Relaxed structures: amorphous Fe59Si19B15Zr7

A learned potential made each cell by melting and quenching, and DFT then relaxed it at 0 K.

A cell of the glass, with its volume free (B14Fe58Si19Zr7), relaxed in r2SCAN:
98
Lattice="10.4486 0 0 0 10.4486 0 0 0 10.4486" pbc="T T T"
Fe 2.168 3.324 0.06
Fe 9.029 5.827 0.113
Fe 4.983 3.92 0.216
Fe 9.68 2.963 0.294
Fe 6.477 6.098 0.267
Si 4.07 6.584 0.329
Fe 3.663 9.317 0.283
Fe 7.469 8.637 0.379
B 7.242 0.239 0.523
Zr 1.348 7.165 0.702
Fe 5.383 1.41 0.79
Si 7.483 4.026 0.773
B 5.666 9.799 0.785
Fe 2.401 0.824 1.046
Zr 9.846 10.447 1.015
Si 0.629 4.691 1.422
B 1.863 9.413 1.543
Fe 3.101 4.873 1.573
Si 9.237 7.814 1.614
Fe 5.42 8.007 1.705
Fe 8.043 1.711 2.029
Fe 0.838 2.346 1.965
Si 3.572 2.606 1.956
B 7.265 8.147 2.426
Fe 9.063 3.973 2.502
Fe 7.49 6.103 2.466
Si 3.266 7.925 2.473
Fe 6.83 10.07 2.469
Si 5.019 5.93 2.556
B 1.364 0.22 2.709
Zr 6.015 3.367 2.932
Zr 4.242 0.062 2.956
Fe 9.946 6.131 2.978
Fe 0.545 8.69 3.114
Fe 1.834 6.148 3.293
Fe 10.301 1.171 3.8
Si 3.292 4.371 3.851
Fe 8.637 8.177 3.929
Fe 2.25 1.888 3.995
Si 8.265 0.082 4.134
Si 8.314 2.809 4.3
Zr 0.543 3.946 4.527
Zr 5.786 7.928 4.5
Fe 2.43 8.591 4.522
B 1.458 10.401 4.532
Fe 8.139 5.43 4.715
Fe 4.319 2.605 4.775
Fe 5.273 5.275 4.798
Fe 6.322 1.147 4.866
Fe 3.089 6.297 5.302
Fe 10.106 9.676 5.353
Zr 0.361 7.026 5.498
Fe 3.358 0.25 5.626
Si 6.136 3.396 5.944
Fe 9.083 1.519 6.002
B 2.852 2.309 6.119
Fe 1.001 1.369 6.178
Si 8.089 7.483 6.175
Si 3.689 8.353 6.359
Fe 8.321 3.759 6.549
B 4.76 6.499 6.548
Fe 7.763 9.796 6.543
Si 5.496 10.265 6.583
Fe 6.68 5.705 6.716
Fe 4.078 4.416 6.88
Fe 1.592 9.54 6.92
Fe 1.755 5.25 7.135
B 9.853 0.095 7.248
Si 0.049 3.587 7.159
Fe 4.581 1.904 7.296
Fe 5.793 8.145 7.34
B 2.62 0.984 7.499
Fe 7.054 1.664 7.529
Fe 9.769 8.553 7.519
Fe 9.341 5.873 7.638
Fe 2.146 2.941 7.982
Fe 3.755 9.831 8.179
Fe 6.279 3.809 8.351
Si 0.941 7.093 8.406
Fe 9.628 1.81 8.454
Fe 3.264 7.532 8.632
Fe 7.619 7.548 8.626
Fe 5.212 5.907 8.655
B 4.123 3.461 8.803
B 7.382 5.55 8.805
Si 8.606 3.883 8.885
B 10.325 10.218 8.894
Fe 8.255 10.192 8.965
Fe 5.882 0.058 9.127
B 5.442 2.187 9.237
Fe 2.885 5.218 9.235
Fe 0.46 4.67 9.308
Fe 3.515 1.386 9.485
Si 5.476 8.192 9.64
Fe 1.557 9.362 9.643
Si 1.081 1.395 9.67
Fe 9.684 8.199 9.745
Fe 7.465 2.007 9.97

A cell of the glass, with its volume free (B16Fe60Si19Zr7), relaxed in r2SCAN:
102
Lattice="10.5636 0 0 0 10.5636 0 0 0 10.5636" pbc="T T T"
Fe 9.79 10.141 0.04
Fe 1.739 3.774 0.196
Fe 7.661 3.496 0.402
Fe 7.258 9.287 0.416
B 5.994 7.52 0.451
Fe 7.966 6.901 0.553
Fe 4.702 9.375 0.785
Fe 1.097 1.581 0.967
Si 2.521 10.362 0.97
B 9.134 8.477 1.054
Fe 3.745 1.965 1.16
Si 3.856 4.475 1.296
Zr 0.593 6.559 1.295
Fe 6.18 1.154 1.381
B 5.768 3.19 1.381
Fe 9.274 1.475 1.606
Fe 4.25 6.806 1.681
Fe 10.291 3.64 1.781
Si 8.553 5.253 2.05
Fe 2.481 8.356 2.113
Fe 6.144 5.002 2.236
B 6.029 9.894 2.273
Fe 6.452 7.873 2.374
Fe 8.151 10.028 2.424
Zr 0.259 9.749 2.469
Fe 2.189 3.335 2.603
B 4.699 0.496 2.67
Fe 9.115 7.5 2.887
Fe 4.778 2.596 3.158
Fe 2.608 0.598 3.254
Zr 7.651 2.787 3.293
Fe 0.198 1.879 3.37
Fe 3.913 4.794 3.642
B 0.674 7.555 3.629
Fe 4.414 9.112 3.612
Fe 10.279 5.608 3.75
Si 2.896 6.902 3.839
B 0.579 3.771 3.948
Fe 6.4 0.301 4.033
B 1.896 4.893 4.149
Fe 5.302 6.717 4.1
B 5.875 4.317 4.191
Fe 7.563 5.804 4.268
Si 7.581 8.512 4.256
B 4.366 0.886 4.414
Si 8.893 0.462 4.459
Fe 1.986 8.981 4.541
Fe 9.936 8.755 5.038
Si 0.801 0.344 5.1
Zr 2.43 2.64 5.235
Fe 5.212 2.567 5.509
Si 9.419 6.219 5.801
Fe 1.103 7.147 5.848
Fe 3.109 0.054 5.899
Zr 9.7 2.81 5.892
Si 7.196 3.728 5.905
Fe 0.808 4.8 5.862
Fe 3.081 5.626 5.866
Fe 5.423 5.223 5.96
Fe 3.852 7.99 5.964
Si 5.312 9.974 5.961
Fe 7.251 1.289 6.083
Si 6.382 7.402 6.06
Fe 7.63 9.501 6.254
Fe 9.723 0.03 6.887
Fe 7.624 5.688 7.063
Fe 1.08 1.323 7.164
Si 3.989 3.812 7.185
B 0.962 3.299 7.309
Fe 1.37 9.265 7.283
Fe 9.306 8.007 7.403
B 6.45 0.018 7.627
Fe 4.749 1.427 7.621
B 2.701 0.475 7.865
Fe 10.218 5.075 7.858
Si 2.577 7.249 7.88
Fe 2.049 4.884 8.039
Fe 4.597 6.035 8.053
Fe 6.025 3.979 8.23
Fe 3.928 9.37 8.206
Fe 7.317 1.899 8.333
Si 8.288 3.997 8.506
Zr 6.561 8.062 8.637
Fe 8.253 10.175 8.637
B 10.28 9.318 8.731
Si 2.216 2.384 8.8
Fe 0.505 7.157 8.943
Si 8.612 6.411 9.024
Zr 10.066 2.244 9.312
Fe 1.254 0.044 9.385
Fe 5.885 0.083 9.545
Fe 3.882 3.739 9.537
Fe 3.65 0.731 9.731
B 0.835 5.25 9.678
B 9.012 8.398 9.736
Si 5.616 2.357 9.945
Si 4.316 7.562 9.853
Fe 2.778 5.957 10.154
Fe 2.181 8.467 10.154
Fe 5.655 5.444 10.334
Si 7.89 1.028 10.439
Fe 9.593 4.847 10.381

A cell of the glass, with its volume free (B14Fe58Si19Zr7), relaxed in r2SCAN:
98
Lattice="10.4621 0 0 0 10.4621 0 0 0 10.4621" pbc="T T T"
Fe 1.703 5.86 0.026
Fe 0.819 2.97 0.079
Fe 8.073 10.032 0.109
B 1.075 10.106 0.074
Fe 3.396 2.355 0.235
Si 9.963 6.71 0.349
Fe 4.31 4.703 0.634
Fe 3.063 10.22 0.554
Si 9.366 1.925 0.763
Si 5.516 6.75 0.78
B 10.026 9.965 0.821
B 7.383 1.322 0.951
Fe 1.29 8.333 1.007
Fe 5.877 2.696 1.14
Fe 5.1 9.087 1.109
Fe 7.903 3.705 1.715
Fe 2.227 4.029 1.835
Fe 7.17 8.076 1.833
Si 4.235 1.208 1.941
Fe 3.159 6.599 1.931
B 3.176 8.701 1.939
Fe 8.505 5.939 2.025
Si 10.284 3.972 2.05
Zr 1.103 0.993 2.16
Fe 6.254 0.307 2.339
Fe 8.767 0.312 2.35
B 4.231 3.295 2.268
Fe 9.568 8.435 2.273
Fe 5.967 5.192 2.436
Fe 0.636 6.229 2.356
B 7.487 1.91 2.622
Fe 1.721 8.582 3.418
Fe 3.626 10.162 3.378
B 7.608 4.636 3.638
Fe 3.859 4.845 3.557
Fe 6.063 3.004 3.663
Zr 4.832 7.798 3.74
Si 7.449 9.36 3.669
Fe 9.008 2.827 3.802
Fe 3.091 2.291 3.862
Fe 1.341 4.145 4.089
Fe 9.632 5.165 4.215
Si 2.196 6.423 4.165
Si 10.366 7.4 4.386
Si 5.175 0.833 4.625
Fe 7.538 1.136 4.603
Si 0.538 2.017 4.74
Zr 7.724 6.961 4.71
Si 1.948 0.011 4.875
Zr 9.743 9.966 4.906
Si 5.74 5.224 4.967
Fe 4.518 3.315 5.518
Fe 7.673 3.94 5.615
Fe 1.608 8.261 5.909
Fe 6.797 9.615 5.892
Fe 4.13 9.513 5.959
Fe 0.693 5.87 6.126
Fe 3.368 1.283 6.251
Si 2.14 3.382 6.274
Fe 10.162 3.699 6.293
B 9.049 5.48 6.38
Zr 3.408 5.864 6.45
Si 5.555 7.593 6.505
Fe 9.002 1.573 6.796
Fe 0.989 1.204 6.853
Fe 9.413 7.683 6.895
Zr 6.243 1.46 7.098
B 7.442 8.15 7.166
Fe 7.291 6.06 7.342
Fe 5.79 4.187 7.427
B 4.147 2.732 7.534
Si 10.386 9.739 7.461
Si 8.144 3.935 7.945
Fe 3.611 8.196 7.91
Si 1.324 7.3 8.108
Fe 8.104 9.947 8.117
Fe 1.446 4.757 8.323
Fe 5.807 9.245 8.315
Fe 9.796 5.875 8.415
Fe 3.871 0.75 8.549
Fe 2.235 2.455 8.487
Si 10.23 2.911 8.482
Fe 1.986 9.705 8.71
Fe 3.852 4.388 8.767
B 3.022 6.305 8.82
Fe 5.19 6.448 8.796
Fe 10.288 0.775 9.34
Si 5.355 2.708 9.345
Fe 7.774 2.169 9.529
Fe 10.196 8.662 9.53
B 4.17 9.445 9.547
Zr 7.666 7.508 9.612
B 1.864 1.113 10.041
Fe 5.77 0.487 10.146
B 2.427 4.016 10.113
Fe 6.641 4.728 10.069
Fe 9.2 4.419 10.249
Fe 3.457 7.663 10.319

A cell of the glass, with its volume free (B16Fe60Si19Zr7), relaxed in r2SCAN:
102
Lattice="10.5458 0 0 0 10.5458 0 0 0 10.5458" pbc="T T T"
Si 0.223 1.718 0.015
Fe 8.663 0.207 0.101
Fe 7.04 2.106 0.307
Fe 4.291 4.901 0.262
Fe 4.224 7.641 0.412
Fe 2.533 3.181 0.464
Fe 0.044 3.999 0.541
Fe 2.275 0.738 0.689
Fe 6.176 6.243 0.998
Fe 1.786 8.883 0.952
B 6.083 4.03 1.092
Fe 2.317 6.176 1.088
Fe 8.27 4.55 1.249
Fe 4.687 2.332 1.328
Fe 9.791 8.496 1.483
Zr 7.165 8.83 1.498
Fe 4.202 9.918 1.648
Si 0.201 10.531 1.778
B 0.845 7.303 1.989
Si 6.122 0.676 2.259
Fe 0.853 2.176 2.275
B 2.903 2.284 2.363
Si 1.631 4.292 2.415
B 6.758 4.902 2.513
Fe 10.17 5.465 2.488
Fe 8.545 0.712 2.613
Fe 6.927 2.806 2.682
Si 9.319 3.031 2.695
Si 5.012 7.56 2.689
Fe 8.165 6.703 2.781
Fe 2.879 8.077 2.844
Zr 4.274 4.633 3.023
Fe 2.396 0.24 3.077
B 10.089 7.371 3.181
Fe 0.746 8.909 3.496
Fe 4.438 1.755 3.683
Fe 1.572 6.313 3.662
Fe 6.155 6.083 3.931
Fe 8.928 9.007 3.873
Fe 0.021 0.87 4.043
Fe 8.192 4.594 4.11
Fe 4.776 9.767 4.076
Fe 7.04 0.079 4.393
Fe 0.275 3.779 4.438
Si 6.784 8.221 4.535
Si 2.102 2.294 4.556
Si 6.003 3.152 4.748
Fe 8.247 2.218 4.884
Si 2.491 9.176 4.896
B 3.469 0.63 5.068
B 8.971 0.195 5.22
Si 2.263 4.994 5.362
Zr 9.93 6.605 5.447
Zr 4.224 7.05 5.419
B 5.705 5.032 5.613
Fe 0.112 9.45 5.813
Fe 5.399 1.273 5.962
Fe 7.316 6.283 6.02
B 6.024 9.858 6.029
Fe 10.147 1.679 6.247
Si 9.29 3.97 6.222
Fe 1.745 0.599 6.334
Fe 8.272 9.001 6.284
Fe 4.243 3.821 6.383
Fe 1.769 7.536 6.485
Fe 3.866 9.775 6.58
Fe 7.045 3.766 6.738
Fe 7.563 0.8 6.939
Fe 6.146 8.216 7.165
Zr 1.28 3.446 7.334
Si 3.642 1.607 7.422
Fe 2.96 5.708 7.59
B 8.074 7.375 7.649
Si 9.807 10.527 7.783
Si 1.626 9.365 7.889
Fe 8.855 5.482 7.989
Si 0.611 6.163 7.979
Fe 9.958 8.126 8.146
Fe 5.497 10.354 8.134
Zr 5.65 5.721 8.219
Fe 3.933 7.964 8.221
Fe 5.934 2.363 8.36
Fe 1.675 1.031 8.733
Zr 8.98 2.607 8.756
Si 3.687 3.681 8.796
Fe 7.885 9.382 8.805
B 7.204 0.822 9.111
B 10.466 4.6 9.121
Fe 1.899 7.608 9.391
Fe 1.84 5 9.632
B 3.488 6.327 9.577
Si 5.969 8.246 9.563
Fe 7.084 4.42 9.746
Fe 4.109 1.475 9.77
Si 3.484 9.712 9.818
Fe 7.993 6.84 9.881
Fe 0.228 9.81 9.866
B 9.043 4.923 9.968
B 5.35 3.283 10.123
B 9.116 8.541 10.181
Fe 10.415 6.713 10.443
Fe 5.869 10.538 10.486
